Relaxed structures: amorphous Ge16As9P7Se68

A learned potential made each cell by melting and quenching, and DFT then relaxed it at 0 K.

A cell of the glass, with its volume free (9 As, 16 Ge, 7 P and 68 Se atoms), relaxed in r2SCAN+rVV10:
100
Lattice="14.3485 0 0 0 14.3485 0 0 0 14.3485" pbc="T T T"
Se 0.777 2.647 0.206
Ge 9.276 2.311 0.321
As 7.445 11.365 0.34
P 12.023 4.393 0.483
Se 11.463 6.631 0.468
Se 7.02 2.929 0.772
Se 0.585 6.223 0.84
Ge 10.794 13.632 0.869
As 8.412 8.236 1.026
Se 12.588 0.846 1.229
Ge 1.864 9.94 1.401
Se 6.437 9.5 1.495
Se 3.024 12 1.619
Se 3.307 8.129 1.894
Se 7.397 13.001 2.126
Se 4.218 0.712 2.416
Se 7.94 6.292 2.409
Se 10.111 2.525 2.525
Se 3.31 4.277 2.461
Se 9.622 12.587 2.694
Se 9.966 9.026 2.765
Se 14.295 9.962 2.826
Ge 1.156 5.237 2.942
Se 14.177 12.309 2.976
Se 1.979 0.581 3.091
As 7.794 3.176 3.068
Se 13.869 3.621 3.508
P 2.039 12.651 3.591
Se 12.136 5.201 3.832
P 9.406 7.16 3.938
P 4.924 4.111 4.031
Se 7.522 1.067 4.237
Ge 5.21 0.779 4.597
Se 1.212 6.763 4.816
Se 2.886 9.827 4.859
Se 4.878 6.146 5.038
Se 4.973 10.523 5.058
Ge 13.272 6.559 5.424
Se 8.066 8.268 5.483
Se 12.067 8.598 5.528
Se 12.958 0.315 5.6
Se 4.274 2.709 5.691
Se 8.528 4.471 5.907
Se 5.007 13.314 5.995
Ge 7.001 6.278 6.181
Se 10.648 11.973 6.261
As 13.748 10.153 6.411
As 10.741 0.027 6.47
Se 12.995 2.493 6.536
Se 5.818 9.901 7.239
Se 1.599 3.625 7.532
Se 12.623 5.647 7.57
Se 2.378 12.032 7.745
Se 12.265 11.368 7.857
Ge 7.72 3.884 8.061
Se 6.559 1.828 8.222
Se 0.242 8.748 8.198
Se 3.61 4.715 8.291
Se 6.655 6.006 8.545
Ge 13.027 1.556 8.734
Ge 4.34 11.089 8.691
Se 0.724 0.33 8.774
Se 11.182 0.07 8.897
Ge 0.001 4.743 8.893
Se 9.724 8.95 8.968
Ge 1.381 10.52 9.312
Se 9.526 3.32 9.451
As 9.908 6.623 9.641
Se 5.49 12.92 9.666
As 8.041 1.514 10.13
Se 13.038 3.331 10.297
Se 3.37 9.638 10.306
P 2.93 4.889 10.409
Se 1.131 6.24 10.411
As 3.595 1.296 10.757
Se 12.028 6.647 10.847
Se 14.131 11.437 10.813
Ge 0.468 13.727 10.911
Ge 9.062 9.872 11.028
Se 8.902 12.235 11.054
Se 4.605 5.984 11.421
Se 6.747 9.357 11.364
Ge 6.586 11.739 11.412
Se 6.86 2.925 11.689
Se 2.225 3.159 11.666
Se 8.613 6.448 11.709
Se 13.049 0.401 12.098
Se 2.539 13.932 12.086
Se 5.416 1.217 12.387
Ge 10.676 7.183 12.68
Se 10.547 9.548 12.842
Se 10.752 3.524 13.186
Se 1.658 9.533 13.43
Se 3.427 5.969 13.494
Se 5.555 12.259 13.491
Se 9.25 0.152 13.635
P 14.095 4.473 13.902
As 3.763 8.339 13.857
P 13.724 13.827 14.109
Se 12.267 12.036 14.265

A cell of the glass, with its volume free (9 As, 16 Ge, 7 P and 68 Se atoms), relaxed in r2SCAN+rVV10:
100
Lattice="14.3396 0 0 0 14.3396 0 0 0 14.3396" pbc="T T T"
Se 1.243 1.163 0.061
Se 11.627 5.721 0.061
Se 13.093 13.238 0.064
P 7.553 0.165 0.323
Se 0.376 7.399 0.343
Se 8.258 2.365 0.615
Se 11.955 9.659 0.585
Se 12.183 2.092 0.795
Se 3.39 7.485 1.292
Se 0.605 4.514 1.694
Se 5.557 11.221 1.738
Se 8.938 7.308 1.847
Se 5.237 4.573 1.897
Ge 13.511 8.604 2.013
Ge 10.962 6.129 2.302
As 5.523 6.938 2.251
Se 2.616 13.03 2.506
As 5.008 13.417 2.666
P 8.933 12.427 2.945
Se 0.621 10.146 3.079
Ge 1.031 2.968 3.441
Se 6.923 3.923 3.401
Se 10.712 4.087 3.527
Se 0.024 0.798 3.605
Se 3.24 2.103 3.576
Se 11.077 12.906 3.561
Se 12.541 7.239 3.672
Se 7.987 0.039 3.755
P 11.583 10.698 3.811
P 2.158 0.143 4.243
Se 8.371 10.657 4.381
Se 4.719 6.931 4.569
P 13.632 10.995 4.728
Se 4.947 12.591 4.931
Ge 6.379 5.397 5.196
Se 0.397 4.292 5.306
Ge 9.923 4.932 5.608
Se 8.353 6.681 5.68
Se 10.311 10.31 5.692
As 6.961 13.605 5.818
Se 5.632 1.285 6.041
Se 12.201 1.395 5.966
Se 8.833 2.774 6.096
Se 13.279 9.323 6.224
Ge 14.118 2.562 6.865
Se 11.78 5.623 6.916
Se 1.951 11.481 7.153
Se 5.598 4.475 7.286
P 6.821 2.588 7.418
Se 9.824 13.681 7.481
Se 5.259 9.171 7.622
Se 1.484 1.241 7.711
Se 2.224 7.56 7.689
Ge 0.812 9.463 7.698
As 10.659 1.574 7.81
Se 7.266 10.361 7.959
Ge 3.897 10.946 8.427
Se 5.403 12.797 8.679
Se 11.807 13.667 8.784
Se 13.411 3.553 8.909
Ge 10.606 6.285 8.911
Se 10.155 8.583 8.929
Se 8.758 4.837 9.209
Se 7.112 1.87 9.359
Se 2.752 4.086 9.435
As 0.776 6.738 9.525
Se 13.908 8.874 9.634
Se 3.844 14.209 9.79
As 0.963 2.516 10.015
Se 7.561 10.438 10.298
As 8.476 8.217 10.636
Se 3.152 10.373 10.584
Se 5.271 6.328 10.81
Se 0.478 13.444 10.849
Se 11.719 5.831 10.978
Se 10.905 13.309 10.988
Ge 2.68 12.619 11.161
Ge 9.808 4.437 11.317
Ge 3.231 5.274 11.438
Se 11.798 11.193 11.352
Se 10.419 2.162 11.553
Se 1.86 7.218 11.6
Se 14.21 4.003 12.225
As 5.614 12.641 12.415
Ge 13.756 12.065 12.463
Se 9.587 8.877 12.698
Se 6.348 0.592 12.779
Se 8.219 5.18 12.926
Se 5.866 7.367 12.874
As 13.368 8.704 13.162
Se 0.81 10.336 13.211
Se 3.604 4.027 13.407
Se 3.436 12.71 13.424
P 13.484 1.002 13.537
Ge 10.227 1.635 13.897
Ge 1.327 3.489 13.928
Ge 9.57 6.84 13.94
Se 4.281 8.774 13.862
Se 9.62 13.67 14.022
Se 6.897 11.53 14.188

A cell of the glass, with its volume free (9 As, 16 Ge, 7 P and 68 Se atoms), relaxed in r2SCAN+rVV10:
100
Lattice="14.4388 0 0 0 14.4388 0 0 0 14.4388" pbc="T T T"
Se 4.397 2.845 0.043
Se 8.081 3.738 0.007
As 1.986 2.494 0.129
As 13.607 7.375 0.134
Ge 2.107 9.362 0.102
Se 13.364 10.779 0.249
Se 5.449 13.5 0.175
Se 9.535 6.983 0.366
Se 1.785 0.163 0.645
Se 13.737 5.152 1.134
Ge 5.018 11.419 1.202
Se 9.463 1.035 1.371
P 8.387 5.423 1.559
Ge 11.481 14.318 1.755
As 3.888 14.399 1.809
As 1.475 5.537 2.057
Se 7.073 10.821 2.221
Se 1.674 3.144 2.418
Se 1.704 8.992 2.404
As 6.821 8.466 2.537
Ge 14.069 10.148 2.463
Se 11.014 12.133 2.591
Se 3.399 12.206 2.734
Se 10.057 4.514 2.801
Se 9.149 8.266 3.285
Se 12.573 8.484 3.278
Se 4.711 4.768 3.537
Se 12.704 0.538 3.652
Se 0.094 11.981 3.827
P 12.391 12.781 4.314
Se 7.23 2.097 4.385
Se 0.966 5.901 4.414
P 8.849 0.458 4.639
Se 5.633 8.5 4.63
Ge 8.787 3.856 4.702
Se 1.614 1.157 4.977
Ge 2.918 4.793 5.146
Ge 5.683 6.185 5.184
Se 7.713 13.158 5.442
Se 9.128 8.757 5.609
Ge 12.337 9.106 5.562
Se 10.532 10.678 5.813
Se 10.665 3.095 5.98
Se 7.847 5.598 6.035
Se 4.207 11.254 6.269
Se 2.52 2.866 6.407
Se 11.148 7.193 6.449
Se 14.356 9.784 6.525
P 9.775 1.103 6.565
Se 1.177 14.048 6.657
Se 4.057 5.959 6.9
Se 4.802 0.615 7.081
Se 11.213 14.1 7.087
Ge 3.345 13.213 7.341
Se 13.084 5.572 7.515
Se 3.214 9.499 7.456
Ge 6.899 14.05 7.561
Se 8.183 1.587 8.065
Se 14.24 2.486 8.633
Se 0.456 6.61 8.623
Se 6.389 7.643 8.638
Ge 13.964 8.856 8.693
Se 11.479 5.12 9.214
Se 8.235 9.01 9.167
Se 6.83 12.488 9.242
Se 11.723 8.963 9.376
As 4.712 9.238 9.356
As 13.38 0.25 9.477
Se 2.741 12.651 9.549
Se 9.403 12.517 9.781
P 2.316 0.422 10.049
Ge 12.679 3.245 10.186
Se 0.519 10.13 10.352
Se 11.402 1.279 10.455
Se 3.188 7.656 10.491
P 4.578 5.827 10.713
Se 11.877 12.46 10.938
Se 2.859 4.327 11.14
Se 6.564 2.986 11.196
Se 9.108 5.717 11.225
As 12.618 10.227 11.268
Se 0.494 0.152 11.399
P 7.843 8.786 11.431
Se 3.929 0.438 11.655
Ge 8.899 11.676 11.915
Se 6.704 10.713 11.995
Ge 4.37 2.721 12.093
Se 9.873 9.51 12.253
Se 13.554 3.74 12.368
Se 12.501 7.105 12.428
Ge 7.275 4.834 12.489
Se 5.448 6.319 12.804
Ge 10.663 5.764 13.048
Se 1.293 7.454 13.386
As 10.029 0.523 13.486
Se 11.508 3.559 13.496
Se 1.037 11.371 13.859
Se 9.004 12.834 13.95
Se 12.379 0.129 14.025
Se 4.437 9.539 14.238

A cell of the glass, with its volume free (9 As, 16 Ge, 7 P and 68 Se atoms), relaxed in r2SCAN+rVV10:
100
Lattice="14.4355 0 0 0 14.4355 0 0 0 14.4355" pbc="T T T"
As 11.831 3.585 0.007
As 1.784 9.54 0.041
Se 13.423 11.781 0.204
Ge 2.486 13.315 0.45
Se 13.867 9.518 0.565
Se 14.163 3.409 0.665
Se 6.055 3.757 0.813
Se 4.505 0.071 0.982
Se 7.897 0.22 0.97
Se 2.195 7.334 0.953
Se 0.794 0.415 1.125
Se 7.707 7.201 1.139
P 9.965 0.984 1.404
Se 2.7 11.201 1.582
Ge 7.322 2.268 2.095
Se 0.333 6.66 2.299
Se 9.612 2.986 2.385
Se 2.653 3.727 2.443
Se 11.661 9.309 2.69
Ge 4.95 3.955 2.899
Se 10.522 13.922 2.963
Se 9.591 8.696 3.643
Se 12.395 0.746 3.701
Se 0.294 12.296 3.698
Se 12.007 5.512 3.757
Se 5.67 6.019 3.808
As 1.722 5.402 3.928
Se 6.066 2.17 4.081
Se 6.524 9.423 4.079
As 4.119 8.996 4.187
Se 0.214 3.629 4.618
Ge 12.49 9.946 4.833
Se 0.398 10.275 4.905
Ge 10.668 7.067 4.976
Ge 13.16 13.397 5.096
Se 3.716 11.149 5.256
Se 11.375 11.924 5.609
Se 7.221 13.042 5.635
Se 3.699 0.344 5.725
P 13.06 4.847 5.693
Ge 6.018 10.992 5.786
Se 9.2 5.62 6.032
Ge 4.833 5.824 6.033
Se 3.652 3.774 6.215
Se 11.936 2.935 6.398
Se 3.808 7.944 6.359
Se 12.092 8.272 6.461
Se 14.073 0.062 6.979
As 8.655 2.222 6.965
Ge 5.669 14.239 6.971
As 7.884 7.279 7.219
Se 9.963 0.279 7.277
P 1.317 12.972 7.271
P 2.748 0.126 7.819
Se 6.336 5.539 7.819
Se 1.549 6.33 8.035
Se 6.415 10.192 8.01
Se 8.786 10.641 7.974
Se 6.602 1.633 8.151
Ge 2.706 4.253 8.357
P 11.557 3.418 8.636
As 1.628 9.896 8.714
Se 4.374 13.142 8.658
Se 0.8 2.959 9.016
Se 9.326 3.495 8.984
Se 12.185 5.551 9.091
Se 11.457 12.568 9.276
Se 13.978 8.833 9.388
Se 0.993 12.167 9.366
Se 8.846 6.982 9.475
Ge 0.115 5.211 9.551
Ge 10.064 0.154 9.787
Se 12.408 1.916 9.902
Ge 9.075 9.271 9.913
Se 7.526 13.372 10.128
Se 4.223 4.092 10.214
Se 2.702 9.169 10.737
As 3.278 2.06 11.183
Se 11.089 9.283 11.192
Se 7.285 9.834 11.396
Ge 11.371 11.636 11.389
As 0.543 8.356 11.544
Se 0.705 5.936 11.724
P 7.762 12.011 11.743
Se 5.562 1.445 11.796
Se 11.948 4.216 12.17
Se 13.51 12.142 12.318
Se 6.376 5.971 12.376
Ge 9.614 6.904 12.486
Se 2.718 13.242 12.506
Se 9.673 12.387 12.923
Se 8.29 4.849 12.989
Ge 4.877 14.068 13.113
Se 2.507 2.988 13.312
Se 11.851 6.263 13.409
Se 6.322 12.178 13.465
P 0.586 1.818 13.69
Se 11.316 1.069 14.133
Se 9.177 8.538 14.346
Se 5.72 7.232 14.413

A cell of the glass, with its volume free (9 As, 16 Ge, 7 P and 68 Se atoms), relaxed in r2SCAN+rVV10:
100
Lattice="14.3424 0 0 0 14.3424 0 0 0 14.3424" pbc="T T T"
Se 10.242 11.132 0.409
Se 4.643 6.031 0.473
P 11.053 2.675 0.67
Ge 12.225 9.93 0.925
P 3.298 7.837 0.999
P 7.633 8.095 1.008
Se 1.164 6.938 1.108
Se 3.194 12.469 1.133
Se 7.237 12.839 1.102
Se 14.026 11.442 1.458
Se 7.704 3.723 1.728
Se 11.584 4.453 1.903
Ge 9.363 5.404 1.888
Se 5.554 9.827 1.917
Se 4.945 1.649 1.974
Ge 9.281 9.596 1.996
Ge 5.08 13.612 1.996
Se 10.206 1.035 2.075
Se 13.775 1.361 2.15
P 12.147 14.062 2.236
Se 11.386 8.575 2.687
Ge 1.164 7.428 3.433
As 7.825 12.884 3.544
Se 0.369 9.692 3.774
Se 3.664 4.952 3.908
Ge 7.488 3.386 4.063
Se 9.26 6.426 4.076
Se 8.632 10.702 4.063
Se 5.448 12.772 4.167
Se 5.456 2.131 4.282
Se 13.824 6.081 4.385
Se 3.349 7.207 4.418
Se 2.374 10.744 4.443
Se 11.912 13.793 4.516
Se 2.202 1.896 4.673
Se 9.484 2.298 4.882
Se 7.205 5.602 4.908
As 14.227 13.265 4.923
As 2.285 4.091 5.682
Ge 0.42 1.112 6.033
Se 13.013 2.732 6.207
Se 12.044 8.862 6.355
As 13.538 7.034 6.648
Ge 1.447 10.571 6.639
Se 5.826 9.133 6.667
Se 13.878 11.98 6.91
As 10.072 7.659 7.023
Se 9.382 2.96 7.126
Se 1.255 8.248 7.056
Se 5.75 2.924 7.241
Se 7.162 13.91 7.214
As 5.013 0.604 7.483
Se 3.687 3.935 7.665
Se 9.413 9.65 8.182
Ge 8.702 1.009 8.307
Se 1.125 1.108 8.319
Se 2.935 11.392 8.29
Ge 13.812 2.832 8.433
Se 10.768 5.827 8.518
Ge 4.354 9.517 8.511
Ge 7.24 8.847 8.577
Se 10.208 13.54 8.746
P 12.31 0.116 8.881
Se 0.487 4.892 8.989
Se 7.212 6.626 9.434
Se 3.447 7.53 9.381
Se 4.467 0.289 9.832
Se 13.788 7.895 9.931
Se 12.11 2.151 9.956
Se 12.992 10.128 10.122
Se 6.01 10.222 10.102
Se 7.891 2.117 10.226
Ge 11.788 6.759 10.449
Se 12.685 13.147 10.727
As 5.332 7.093 10.91
Se 0.732 13.348 10.885
Ge 6.501 0.366 11.012
Se 4.958 4.695 11.16
Ge 0.32 4.696 11.38
Se 10.216 8.264 11.393
Se 7.67 12.671 11.483
Se 1.238 2.538 11.89
Se 12.359 4.984 11.962
P 11.669 9.912 11.96
Se 1.663 6.441 12.233
Se 9.313 13.916 12.576
P 0.966 12.144 12.849
Ge 3.485 5.072 12.984
Se 5.929 1.185 13.168
Se 9.82 2.888 13.284
Se 7.264 9.001 13.324
Se 13.105 8.828 13.351
Se 3.234 9.004 13.416
Se 2.407 13.781 13.606
Se 2.48 3.086 13.812
Se 13.345 12.717 13.888
As 5.293 10.33 14.029
As 8.057 0.81 14.255
Se 13.044 1.899 14.324
Se 9.324 6.751 14.326

A cell of the glass, with its volume free (9 As, 16 Ge, 7 P and 68 Se atoms), relaxed in r2SCAN+rVV10:
100
Lattice="14.5247 0 0 0 14.5247 0 0 0 14.5247" pbc="T T T"
P 1.296 4.259 0.032
Se 8.297 13.665 0.061
Se 2.783 0.212 0.294
Se 13.537 13.753 0.778
Se 8.439 9.844 0.944
Ge 10.405 8.554 0.992
Se 9.824 2.645 1.06
Se 5.179 7.944 1.057
As 6.14 13.352 1.078
Se 0.163 2.828 1.39
Se 2.434 5.426 1.639
Ge 8.412 0.872 1.675
Se 10.007 6.336 1.703
Se 6.06 1.085 1.903
Se 12.127 9.219 2.461
Se 13.945 6.178 2.775
Se 10.504 12.705 2.8
Ge 8.709 11.1 2.962
Se 6.619 5.396 3.068
Ge 11.737 6.935 3.225
Se 6.603 12.142 3.188
As 4.834 7.026 3.278
Se 9.399 0.028 3.701
Se 3.591 3.067 3.807
Se 14.042 4.405 4.317
Se 1.009 0.848 4.494
Se 5.804 8.859 4.515
Se 0.145 11.953 4.481
Ge 5.65 3.929 4.637
Se 9.15 9.602 4.802
Se 7.463 2.418 4.919
Se 11.13 6.319 5.406
Se 12.4 14.244 5.529
Ge 3.007 1.608 5.591
As 11.004 10.931 5.649
Se 4.542 14.336 5.712
P 0.116 13.785 5.868
As 13.535 5.996 6.012
P 1.012 10.483 6.02
As 6.75 0.581 6.328
Se 4.448 8.352 6.448
Se 12.209 1.844 6.517
As 2.715 4.941 6.554
Se 5.128 5.205 6.552
Se 12.315 9.17 6.75
Se 6.297 11.816 6.923
Se 2.418 11.867 7.183
Se 9.69 12.035 7.393
Ge 4.386 10.5 7.487
Se 9.09 3.934 7.551
Se 2.746 2.705 7.675
Se 13.984 10.54 7.704
Se 13.624 4.429 7.758
P 8.014 10.55 7.835
Se 2.597 6.48 8.324
Se 6.186 1.765 8.355
Se 7.604 7.159 8.386
Se 9.292 0.437 8.758
Se 0.353 0.945 8.797
Ge 11.513 1.28 8.784
Ge 0.102 6.436 8.997
P 8.231 2.446 9.087
Se 11.044 6.687 9.201
As 8.982 5.436 9.441
Se 13.004 14.068 9.415
As 5.635 6.976 9.824
Se 9.85 8.712 9.791
Se 4.038 10.162 9.852
Se 7.961 11.256 10.059
Se 11.669 3.176 10.296
Se 5.605 4.608 10.302
Se 11.674 10.109 10.34
Se 0.669 4.756 10.788
Ge 1.376 0.737 10.933
Ge 6.108 10.091 10.988
Se 3.598 1.569 11.201
Se 14.473 8.196 11.351
Se 1.317 12.967 11.532
Se 4.826 14.098 11.523
Se 6.518 7.913 11.879
P 0.811 6.439 12.206
Se 14.462 1.854 12.443
Se 11.257 2.206 12.413
Ge 6.533 4.216 12.442
Se 7.23 1.936 12.577
Se 2.931 7.232 12.606
P 11.838 10.122 12.596
Se 13.95 10.789 12.896
Se 8.605 5.299 12.964
Se 5.998 11.378 13.015
Ge 3.166 13.246 12.996
As 12.916 13.044 13.089
Ge 9.206 3.012 13.293
Se 11.148 8.125 13.265
Se 10.801 11.799 13.629
Se 3.779 11.045 13.68
Se 14.232 5.876 14.077
Se 5.002 4.11 14.216
Ge 0.527 0.906 14.517
Ge 3.952 6.203 14.514
